Relaxed crystal structures

Zr4CN (C2/m), relaxed in r2SCAN:
{"group": "C2/m", "cell": {"a": 10.918, "b": 3.331, "c": 5.689, "beta": 102.57}, "sites": [["Zr", "4i", 0.3826, 0, 0.1196], ["Zr", "4i", 0.8837, 0, 0.6166], ["C", "2a", 0, 0, 0], ["N", "2d", 0, 0.5, 0.5]]}
